Relaxed crystal structures

Fe8O9 (P-3), relaxed in r2SCAN+U:
{"group": "P-3", "cell": {"a": 5.204, "c": 7.499}, "sites": [["Fe", "2d", "1/3", "2/3", 0.4918], ["Fe", "6g", 0.0096, 0.3249, 0.8267], ["O", "1a", 0, 0, 0], ["O", "2d", "1/3", "2/3", 0.0193], ["O", "6g", 0.0081, 0.6441, 0.6594]]}
